Relaxed surfaces of Cs3ScAs2 (Ibam)

Miller indices refer to the conventional cell with roughly a = 8.7 Å, b = 15.9 Å, c = 7.2 Å. A slab's termination, or an adsorbate's site, needn't be the most stable one. Unless it was free, the lattice is the bulk crystal's, which may come from another functional.

A (010) slab (8 As, 12 Cs and 4 Sc atoms), relaxed in r2SCAN:
24
Lattice="7.1643 0 0 0 8.6251 0 0 0 30.1686" pbc="T T F"
Cs 3.582 2.568 8.181
Cs 0 6.057 8.181
As 0 2.862 9.734
As 3.582 5.763 9.734
Cs 1.791 0 11.05
Cs 5.373 0 11.05
Sc 1.791 4.313 11.134
Sc 5.373 4.313 11.134
As 3.582 2.817 12.494
As 0 5.808 12.494
Cs 0 2.401 14.025
Cs 3.582 6.224 14.025
Cs 3.582 1.912 16.144
Cs 0 6.713 16.144
As 0 1.496 17.675
As 3.582 7.129 17.675
Sc 1.791 0 19.035
Sc 5.373 0 19.035
Cs 1.791 4.313 19.119
Cs 5.373 4.313 19.119
As 3.582 1.45 20.435
As 0 7.175 20.435
Cs 0 1.744 21.988
Cs 3.582 6.881 21.988

A (110) slab (8 As, 12 Cs and 4 Sc atoms), relaxed in r2SCAN:
24
Lattice="7.1643 0 0 3.5821 9.0473 0 0 0 31.5444" pbc="T T F"
Cs 5.548 6.939 8.43
Cs 6.986 1.394 9.008
As 3.543 0.465 10.048
As 3.615 7.145 11.31
Cs 7.308 5.594 11.781
Sc 1.791 0.005 12.02
Sc 8.936 9.009 11.978
Cs 3.612 3.466 12.093
As 7.13 1.92 12.589
As 7.177 8.514 13.966
Cs 3.596 7.362 15.012
Cs 5.372 2.04 15.778
Cs 1.792 2.071 15.766
Cs 7.151 5.797 16.532
As 3.57 4.644 17.578
As 7.199 2.192 18.955
Cs 3.552 0.646 19.452
Sc 5.373 4.107 19.524
Sc 1.81 4.15 19.567
Cs 3.438 7.564 19.763
As 7.131 6.014 20.234
As 3.621 3.646 21.497
Cs 7.343 2.717 22.537
Cs 5.199 6.22 23.115
